Relaxed crystal structures

SrTiV2O8 (C2/m), relaxed in r2SCAN:
{"group": "C2/m", "cell": {"a": 8.569, "b": 5.607, "c": 7.176, "beta": 91.99}, "sites": [["Sr", "2a", 0, 0, 0], ["Ti", "2c", 0, 0, 0.5], ["V", "4i", 0.367, 0, 0.7182], ["O", "4i", 0.2213, 0, 0.5523], ["O", "4i", 0.2963, 0, 0.9288], ["O", "8j", 0.022, 0.2403, 0.3037]]}

SrTiV2O8 (C2/c), no spin, relaxed in r2SCAN:
{"group": "I2/a", "cell": {"a": 14.315, "b": 5.579, "c": 8.574, "beta": 91.68}, "sites": [["Sr", "4e", 0.25, 0.0818, 0], ["Ti", "4a", 0, 0, 0], ["V", "8f", 0.1071, -0.0201, 0.3686], ["O", "8f", 0.0268, -0.025, 0.2195], ["O", "8f", 0.2121, 0.0327, 0.3026], ["O", "8f", 0.8904, 0.2018, 0.0363], ["O", "8f", 0.916, 0.7207, 0.0078]]}

Sr6PdTi5V12O48 (P-1), relaxed in r2SCAN:
{"group": "P-1", "cell": {"a": 8.886, "b": 16.725, "c": 10.227, "alpha": 123.12, "beta": 104.63, "gamma": 108.18}, "sites": [["Pd", "1a", 0, 0, 0], ["Ti", "1b", 0, 0, 0.5], ["Ti", "2i", 0.0013, 0.3334, 0], ["Ti", "2i", 0.0009, 0.3334, 0.5009], ["Sr", "2i", 0.5014, 0.1948, 0.2482], ["Sr", "2i", 0.501, 0.5288, 0.2518], ["Sr", "2i", 0.4998, 0.8611, 0.25], ["V", "2i", 0.2091, 0.184, 0.4695], ["V", "2i", 0.2138, 0.5208, 0.4758], ["V", "2i", 0.2142, 0.8539, 0.4758], ["V", "2i", 0.2115, 0.1999, 0.9758], ["V", "2i", 0.2147, 0.5347, 0.976], ["V", "2i", 0.2114, 0.8681, 0.9766], ["O", "2i", 0.0377, 0.077, 0.2437], ["O", "2i", 0.0542, 0.4162, 0.2461], ["O", "2i", 0.0528, 0.7486, 0.2466], ["O", "2i", 0.0522, 0.0994, 0.7471], ["O", "2i", 0.0537, 0.4327, 0.7461], ["O", "2i", 0.0537, 0.7671, 0.7475], ["O", "2i", 0.4168, 0.2475, 0.5034], ["O", "2i", 0.4243, 0.5873, 0.5156], ["O", "2i", 0.424, 0.9195, 0.5138], ["O", "2i", 0.4212, 0.2282, 0.0139], ["O", "2i", 0.4252, 0.5654, 0.0154], ["O", "2i", 0.4228, 0.8998, 0.0188], ["O", "2i", 0.2254, 0.9981, 0.0818], ["O", "2i", 0.2209, 0.3275, 0.0729], ["O", "2i", 0.2192, 0.6606, 0.0733], ["O", "2i", 0.2182, 0.1274, 0.5722], ["O", "2i", 0.2197, 0.4611, 0.5728], ["O", "2i", 0.2197, 0.7948, 0.5738], ["O", "2i", 0.1686, 0.1517, 0.0862], ["O", "2i", 0.169, 0.4808, 0.0772], ["O", "2i", 0.1646, 0.8126, 0.0761], ["O", "2i", 0.167, 0.2926, 0.5739], ["O", "2i", 0.1664, 0.6264, 0.5767], ["O", "2i", 0.1678, 0.9602, 0.5761]]}

Sr6Ti4IrNbV12O48 (P-1), relaxed in r2SCAN:
{"group": "P-1", "cell": {"a": 8.901, "b": 16.798, "c": 10.26, "alpha": 123.14, "beta": 104.57, "gamma": 108.23}, "sites": [["Ir", "1a", 0, 0, 0], ["Nb", "1b", 0, 0, 0.5], ["Ti", "2i", -0.001, 0.3333, 0.0028], ["Ti", "2i", 0.0033, 0.3348, 0.5019], ["Sr", "2i", 0.5001, 0.1947, 0.2491], ["Sr", "2i", 0.4991, 0.5268, 0.2487], ["Sr", "2i", 0.4938, 0.8583, 0.2427], ["V", "2i", 0.2182, 0.1896, 0.4757], ["V", "2i", 0.2142, 0.5213, 0.4765], ["V", "2i", 0.2162, 0.8517, 0.4731], ["V", "2i", 0.2154, 0.2035, 0.9815], ["V", "2i", 0.2135, 0.5339, 0.9761], ["V", "2i", 0.2142, 0.8679, 0.9744], ["O", "2i", 0.0563, 0.0842, 0.2516], ["O", "2i", 0.0532, 0.4168, 0.2473], ["O", "2i", 0.0544, 0.7492, 0.2463], ["O", "2i", 0.051, 0.0997, 0.7489], ["O", "2i", 0.054, 0.4327, 0.7471], ["O", "2i", 0.0555, 0.7671, 0.7444], ["O", "2i", 0.4271, 0.2547, 0.5128], ["O", "2i", 0.4241, 0.586, 0.5152], ["O", "2i", 0.4247, 0.9174, 0.5102], ["O", "2i", 0.4248, 0.2328, 0.018], ["O", "2i", 0.424, 0.5645, 0.0159], ["O", "2i", 0.4254, 0.8978, 0.0175], ["O", "2i", 0.2267, 0.9952, 0.0756], ["O", "2i", 0.2206, 0.3291, 0.0759], ["O", "2i", 0.2186, 0.66, 0.0723], ["O", "2i", 0.2231, 0.1291, 0.5759], ["O", "2i", 0.2188, 0.462, 0.5739], ["O", "2i", 0.2204, 0.7931, 0.5695], ["O", "2i", 0.1699, 0.151, 0.0812], ["O", "2i", 0.1671, 0.4798, 0.076], ["O", "2i", 0.1637, 0.8113, 0.0727], ["O", "2i", 0.169, 0.2949, 0.5753], ["O", "2i", 0.1681, 0.6267, 0.5761], ["O", "2i", 0.1695, 0.9598, 0.5769]]}

Sr6Ti5IrV11MoO48 (P1), relaxed in r2SCAN:
{"group": "P1", "cell": {"a": 8.895, "b": 16.803, "c": 10.265, "alpha": 123.13, "beta": 104.52, "gamma": 108.34}, "sites": [["Ir", "1a", -0.0033, -0.0016, -0.0025], ["Mo", "1a", 0.2162, 0.5366, 0.9771], ["Ti", "1a", -0.0024, -0.0006, 0.5012], ["Ti", "1a", -0.0071, 0.3248, -0.0009], ["Ti", "1a", -0.0077, 0.6722, 0.0001], ["Ti", "1a", 0.0012, 0.3271, 0.4881], ["Ti", "1a", -0.0005, 0.6686, 0.4994], ["Sr", "1a", 0.4991, 0.1961, 0.2519], ["Sr", "1a", 0.5063, 0.5257, 0.2612], ["Sr", "1a", 0.5044, 0.8702, 0.2575], ["Sr", "1a", 0.4973, 0.8016, 0.7468], ["Sr", "1a", 0.5027, 0.4654, 0.7383], ["Sr", "1a", 0.496, 0.1406, 0.7504], ["V", "1a", 0.2127, 0.185, 0.4735], ["V", "1a", 0.2135, 0.5201, 0.4767], ["V", "1a", 0.2151, 0.8547, 0.4764], ["V", "1a", 0.2144, 0.2003, 0.9755], ["V", "1a", 0.2135, 0.8688, 0.9746], ["V", "1a", 0.781, 0.8105, 0.5202], ["V", "1a", 0.7929, 0.4798, 0.5269], ["V", "1a", 0.792, 0.1512, 0.5314], ["V", "1a", 0.782, 0.7999, 0.0258], ["V", "1a", 0.7907, 0.4669, 0.0267], ["V", "1a", 0.7797, 0.1271, 0.0188], ["O", "1a", 0.0524, 0.0819, 0.2488], ["O", "1a", 0.0539, 0.4152, 0.2466], ["O", "1a", 0.0561, 0.7494, 0.2468], ["O", "1a", 0.0533, 0.099, 0.7468], ["O", "1a", 0.046, 0.4315, 0.7427], ["O", "1a", 0.0548, 0.7668, 0.7449], ["O", "1a", 0.4234, 0.2517, 0.5123], ["O", "1a", 0.4246, 0.5853, 0.5164], ["O", "1a", 0.4249, 0.9228, 0.5165], ["O", "1a", 0.4268, 0.2323, 0.0166], ["O", "1a", 0.4327, 0.5641, 0.0075], ["O", "1a", 0.4251, 0.9, 0.0187], ["O", "1a", 0.2246, 0.9955, 0.0744], ["O", "1a", 0.218, 0.3271, 0.074], ["O", "1a", 0.2309, 0.6684, 0.0816], ["O", "1a", 0.2172, 0.1254, 0.571], ["O", "1a", 0.2198, 0.4602, 0.5736], ["O", "1a", 0.2217, 0.7948, 0.5725], ["O", "1a", 0.1688, 0.1485, 0.0769], ["O", "1a", 0.1767, 0.485, 0.0865], ["O", "1a", 0.1626, 0.8136, 0.0752], ["O", "1a", 0.1664, 0.2936, 0.5745], ["O", "1a", 0.1687, 0.6254, 0.5761], ["O", "1a", 0.1642, 0.9581, 0.5741], ["O", "1a", 0.9388, 0.9139, 0.7455], ["O", "1a", 0.9507, 0.584, 0.757], ["O", "1a", 0.9544, 0.2571, 0.7601], ["O", "1a", 0.9429, 0.9008, 0.2532], ["O", "1a", 0.9501, 0.5673, 0.2553], ["O", "1a", 0.946, 0.2302, 0.2487], ["O", "1a", 0.5696, 0.7417, 0.4781], ["O", "1a", 0.5808, 0.413, 0.4849], ["O", "1a", 0.5826, 0.0861, 0.4945], ["O", "1a", 0.5713, 0.7693, 0.9868], ["O", "1a", 0.58, 0.4369, 0.9861], ["O", "1a", 0.572, 0.0996, 0.9821], ["O", "1a", 0.7675, 0.001, 0.9194], ["O", "1a", 0.776, 0.6706, 0.9259], ["O", "1a", 0.7853, 0.3409, 0.9302], ["O", "1a", 0.7774, 0.8728, 0.4257], ["O", "1a", 0.7861, 0.5392, 0.4307], ["O", "1a", 0.7825, 0.2071, 0.4287], ["O", "1a", 0.8259, 0.8494, 0.9211], ["O", "1a", 0.8436, 0.5218, 0.9287], ["O", "1a", 0.8287, 0.1834, 0.9186], ["O", "1a", 0.8324, 0.7044, 0.4231], ["O", "1a", 0.8373, 0.374, 0.4236], ["O", "1a", 0.8358, 0.0446, 0.4304]]}

Sr6CrTi5IrV11O48 (P1), relaxed in r2SCAN:
{"group": "P1", "cell": {"a": 8.894, "b": 16.739, "c": 10.239, "alpha": 123.09, "beta": 104.65, "gamma": 108.19}, "sites": [["Ir", "1a", -0.0014, -0.0005, -0.0005], ["Cr", "1a", 0.2165, 0.5344, 0.9757], ["Ti", "1a", -0.0022, -0.0008, 0.5008], ["Ti", "1a", -0.0092, 0.3249, -0.0043], ["Ti", "1a", -0.0095, 0.6674, -0.0042], ["Ti", "1a", 0.0011, 0.3282, 0.4904], ["Ti", "1a", -0.0027, 0.668, 0.4985], ["Sr", "1a", 0.4972, 0.1957, 0.2529], ["Sr", "1a", 0.5014, 0.5273, 0.256], ["Sr", "1a", 0.5014, 0.8639, 0.2528], ["Sr", "1a", 0.4981, 0.8029, 0.7484], ["Sr", "1a", 0.4993, 0.467, 0.7394], ["Sr", "1a", 0.4957, 0.1397, 0.7493], ["V", "1a", 0.213, 0.1861, 0.4757], ["V", "1a", 0.2142, 0.5211, 0.4766], ["V", "1a", 0.2174, 0.8544, 0.4766], ["V", "1a", 0.2144, 0.2012, 0.9756], ["V", "1a", 0.214, 0.8675, 0.9746], ["V", "1a", 0.7828, 0.812, 0.5231], ["V", "1a", 0.7899, 0.4791, 0.5251], ["V", "1a", 0.7876, 0.1483, 0.5271], ["V", "1a", 0.7843, 0.8, 0.026], ["V", "1a", 0.7864, 0.4665, 0.0251], ["V", "1a", 0.7824, 0.1292, 0.0221], ["O", "1a", 0.0528, 0.0829, 0.2507], ["O", "1a", 0.0568, 0.418, 0.2455], ["O", "1a", 0.0628, 0.7482, 0.2456], ["O", "1a", 0.0523, 0.0987, 0.7465], ["O", "1a", 0.0588, 0.4375, 0.7576], ["O", "1a", 0.0532, 0.766, 0.7448], ["O", "1a", 0.4235, 0.2529, 0.5146], ["O", "1a", 0.4261, 0.5865, 0.5186], ["O", "1a", 0.4289, 0.9234, 0.5208], ["O", "1a", 0.4259, 0.2323, 0.0158], ["O", "1a", 0.4199, 0.562, 0.0083], ["O", "1a", 0.4252, 0.8987, 0.0167], ["O", "1a", 0.2247, 0.9948, 0.0767], ["O", "1a", 0.2172, 0.3281, 0.0718], ["O", "1a", 0.2229, 0.6551, 0.0699], ["O", "1a", 0.2173, 0.1261, 0.5731], ["O", "1a", 0.2172, 0.4609, 0.5739], ["O", "1a", 0.2208, 0.7947, 0.5733], ["O", "1a", 0.1698, 0.1501, 0.0789], ["O", "1a", 0.1716, 0.4853, 0.0749], ["O", "1a", 0.1661, 0.81, 0.0732], ["O", "1a", 0.166, 0.2946, 0.577], ["O", "1a", 0.1684, 0.626, 0.5758], ["O", "1a", 0.1646, 0.9573, 0.5728], ["O", "1a", 0.9436, 0.9157, 0.748], ["O", "1a", 0.9512, 0.5827, 0.7544], ["O", "1a", 0.9495, 0.2544, 0.7561], ["O", "1a", 0.9461, 0.9007, 0.2536], ["O", "1a", 0.9483, 0.5674, 0.2535], ["O", "1a", 0.9502, 0.2326, 0.2527], ["O", "1a", 0.5728, 0.7448, 0.4839], ["O", "1a", 0.579, 0.4136, 0.4858], ["O", "1a", 0.578, 0.0829, 0.489], ["O", "1a", 0.5734, 0.7687, 0.9874], ["O", "1a", 0.5767, 0.4374, 0.9877], ["O", "1a", 0.5749, 0.1014, 0.986], ["O", "1a", 0.77, 0.0026, 0.9211], ["O", "1a", 0.7783, 0.6705, 0.9249], ["O", "1a", 0.7818, 0.3403, 0.928], ["O", "1a", 0.778, 0.8725, 0.4254], ["O", "1a", 0.7829, 0.5382, 0.4276], ["O", "1a", 0.782, 0.2081, 0.4298], ["O", "1a", 0.8271, 0.85, 0.9216], ["O", "1a", 0.8317, 0.5198, 0.9232], ["O", "1a", 0.8294, 0.1848, 0.92], ["O", "1a", 0.8311, 0.7044, 0.4219], ["O", "1a", 0.8349, 0.373, 0.424], ["O", "1a", 0.8327, 0.042, 0.426]]}

Sr6CrTi5IrV11O48 (P1), relaxed in r2SCAN:
{"group": "P1", "cell": {"a": 8.69, "b": 16.726, "c": 10.234, "alpha": 123.04, "beta": 77.36, "gamma": 71.31}, "sites": [["Ir", "1a", 0.0004, 0.0013, 0.0003], ["Cr", "1a", 0.2118, 0.0587, 0.763], ["Ti", "1a", -0.002, -0.0037, 0.4905], ["Ti", "1a", -0.0135, 0.3395, 0.0092], ["Ti", "1a", 0.0031, 0.6668, -0.0024], ["Ti", "1a", 0.0026, 0.3313, 0.4992], ["Ti", "1a", -0.0045, 0.6697, 0.5035], ["Sr", "1a", 0.5012, 0.8621, 0.7572], ["Sr", "1a", 0.4989, 0.196, 0.7533], ["Sr", "1a", 0.4999, 0.5272, 0.7505], ["Sr", "1a", 0.4953, 0.4731, 0.253], ["Sr", "1a", 0.4996, 0.1391, 0.2503], ["Sr", "1a", 0.4999, 0.803, 0.2421], ["V", "1a", 0.2125, 0.3915, 0.7638], ["V", "1a", 0.215, 0.0441, 0.2632], ["V", "1a", 0.214, 0.3781, 0.2621], ["V", "1a", 0.2121, 0.7119, 0.2631], ["V", "1a", 0.2148, 0.7253, 0.7603], ["V", "1a", 0.7841, 0.9573, 0.7407], ["V", "1a", 0.7856, 0.6209, 0.7376], ["V", "1a", 0.7872, 0.2879, 0.7389], ["V", "1a", 0.7855, 0.9411, 0.2361], ["V", "1a", 0.7834, 0.6114, 0.2411], ["V", "1a", 0.7824, 0.2768, 0.2431], ["O", "1a", 0.0548, 0.0476, 0.1977], ["O", "1a", 0.057, 0.3768, 0.1882], ["O", "1a", 0.0518, 0.7145, 0.1944], ["O", "1a", 0.056, 0.066, 0.7006], ["O", "1a", 0.0526, 0.3975, 0.6943], ["O", "1a", 0.0529, 0.7313, 0.6927], ["O", "1a", 0.4259, 0.9686, 0.0909], ["O", "1a", 0.4252, 0.3047, 0.0928], ["O", "1a", 0.4225, 0.6382, 0.0923], ["O", "1a", 0.4181, 0.9511, 0.5943], ["O", "1a", 0.4233, 0.2821, 0.5935], ["O", "1a", 0.4251, 0.6152, 0.5901], ["O", "1a", 0.2266, 0.8452, 0.8504], ["O", "1a", 0.2182, 0.1764, 0.8533], ["O", "1a", 0.2177, 0.5147, 0.8568], ["O", "1a", 0.2177, 0.9825, 0.3601], ["O", "1a", 0.2193, 0.3156, 0.3549], ["O", "1a", 0.2182, 0.6484, 0.354], ["O", "1a", 0.1659, 0.0388, 0.9085], ["O", "1a", 0.1662, 0.3666, 0.9088], ["O", "1a", 0.1667, 0.7013, 0.9086], ["O", "1a", 0.1685, 0.1826, 0.409], ["O", "1a", 0.1647, 0.5151, 0.4091], ["O", "1a", 0.1656, 0.8494, 0.4114], ["O", "1a", 0.9464, 0.9537, 0.8036], ["O", "1a", 0.945, 0.6193, 0.8081], ["O", "1a", 0.9493, 0.284, 0.8062], ["O", "1a", 0.9508, 0.9334, 0.3025], ["O", "1a", 0.9452, 0.6035, 0.3074], ["O", "1a", 0.946, 0.269, 0.3084], ["O", "1a", 0.5737, 0.0312, 0.9122], ["O", "1a", 0.5744, 0.6949, 0.9081], ["O", "1a", 0.577, 0.362, 0.9099], ["O", "1a", 0.5762, 0.0513, 0.4089], ["O", "1a", 0.5743, 0.7222, 0.413], ["O", "1a", 0.572, 0.3865, 0.4142], ["O", "1a", 0.772, 0.1564, 0.1511], ["O", "1a", 0.779, 0.819, 0.1455], ["O", "1a", 0.7763, 0.4876, 0.1484], ["O", "1a", 0.7812, 0.0208, 0.6476], ["O", "1a", 0.7794, 0.6849, 0.6469], ["O", "1a", 0.7809, 0.3515, 0.6481], ["O", "1a", 0.8316, 0.9636, 0.0896], ["O", "1a", 0.8303, 0.6328, 0.0931], ["O", "1a", 0.8282, 0.3016, 0.0957], ["O", "1a", 0.8307, 0.8185, 0.5932], ["O", "1a", 0.8321, 0.4847, 0.5907], ["O", "1a", 0.8337, 0.151, 0.5913]]}

Sr6Ti4IrNbV12O48 (P1), relaxed in r2SCAN:
{"group": "P1", "cell": {"a": 8.901, "b": 16.805, "c": 10.27, "alpha": 123.16, "beta": 104.57, "gamma": 108.23}, "sites": [["Ir", "1a", -0.001, -0.0005, -0.0011], ["Nb", "1a", 0.0014, 0.3332, 0.5018], ["Ti", "1a", 0.0001, -0.0022, 0.4999], ["Ti", "1a", -0.0004, 0.3319, 0.0003], ["Ti", "1a", -0.0002, 0.6703, 0.0029], ["Ti", "1a", -0.0032, 0.6692, 0.4993], ["Sr", "1a", 0.4921, 0.1932, 0.2446], ["Sr", "1a", 0.5001, 0.5266, 0.2483], ["Sr", "1a", 0.5003, 0.86, 0.2479], ["Sr", "1a", 0.5002, 0.8044, 0.75], ["Sr", "1a", 0.5069, 0.4745, 0.7568], ["Sr", "1a", 0.4991, 0.1408, 0.7532], ["V", "1a", 0.2178, 0.1848, 0.474], ["V", "1a", 0.2147, 0.5225, 0.4742], ["V", "1a", 0.2157, 0.8541, 0.4764], ["V", "1a", 0.2131, 0.2011, 0.9746], ["V", "1a", 0.2155, 0.5372, 0.9831], ["V", "1a", 0.2144, 0.8677, 0.9752], ["V", "1a", 0.7834, 0.8129, 0.5242], ["V", "1a", 0.7848, 0.4814, 0.5275], ["V", "1a", 0.7836, 0.1441, 0.5258], ["V", "1a", 0.7859, 0.7996, 0.025], ["V", "1a", 0.7873, 0.4658, 0.0248], ["V", "1a", 0.7832, 0.1296, 0.0188], ["O", "1a", 0.055, 0.0829, 0.2503], ["O", "1a", 0.0522, 0.4159, 0.2466], ["O", "1a", 0.055, 0.7494, 0.2477], ["O", "1a", 0.0547, 0.0998, 0.7455], ["O", "1a", 0.0523, 0.4339, 0.75], ["O", "1a", 0.0544, 0.7658, 0.7457], ["O", "1a", 0.4264, 0.2503, 0.5104], ["O", "1a", 0.4236, 0.5865, 0.511], ["O", "1a", 0.4251, 0.9195, 0.5154], ["O", "1a", 0.4255, 0.2324, 0.0173], ["O", "1a", 0.4239, 0.5655, 0.0191], ["O", "1a", 0.4253, 0.8985, 0.0171], ["O", "1a", 0.2251, 0.9946, 0.0749], ["O", "1a", 0.2182, 0.3282, 0.0721], ["O", "1a", 0.2216, 0.6616, 0.0766], ["O", "1a", 0.2199, 0.1256, 0.571], ["O", "1a", 0.2214, 0.4634, 0.5752], ["O", "1a", 0.2193, 0.7945, 0.5729], ["O", "1a", 0.1675, 0.1496, 0.0767], ["O", "1a", 0.1672, 0.4816, 0.0793], ["O", "1a", 0.1662, 0.812, 0.0753], ["O", "1a", 0.1699, 0.2945, 0.5765], ["O", "1a", 0.1689, 0.6264, 0.5746], ["O", "1a", 0.1678, 0.9594, 0.5758], ["O", "1a", 0.9446, 0.9164, 0.7485], ["O", "1a", 0.9473, 0.5837, 0.7542], ["O", "1a", 0.9457, 0.2511, 0.7532], ["O", "1a", 0.9458, 0.9015, 0.2538], ["O", "1a", 0.9442, 0.5661, 0.2543], ["O", "1a", 0.9464, 0.2327, 0.2517], ["O", "1a", 0.5738, 0.7477, 0.4862], ["O", "1a", 0.5761, 0.4172, 0.4914], ["O", "1a", 0.5752, 0.0791, 0.4889], ["O", "1a", 0.574, 0.7677, 0.9838], ["O", "1a", 0.5758, 0.4353, 0.9825], ["O", "1a", 0.5743, 0.1009, 0.9801], ["O", "1a", 0.7715, 0.0035, 0.9215], ["O", "1a", 0.7818, 0.6724, 0.9287], ["O", "1a", 0.7816, 0.3399, 0.9276], ["O", "1a", 0.7809, 0.8731, 0.4265], ["O", "1a", 0.7803, 0.5395, 0.4301], ["O", "1a", 0.7766, 0.2036, 0.4257], ["O", "1a", 0.8294, 0.85, 0.9213], ["O", "1a", 0.8359, 0.5209, 0.9268], ["O", "1a", 0.8337, 0.1868, 0.9227], ["O", "1a", 0.8313, 0.7053, 0.4242], ["O", "1a", 0.8288, 0.3726, 0.4233], ["O", "1a", 0.8317, 0.0407, 0.4259]]}
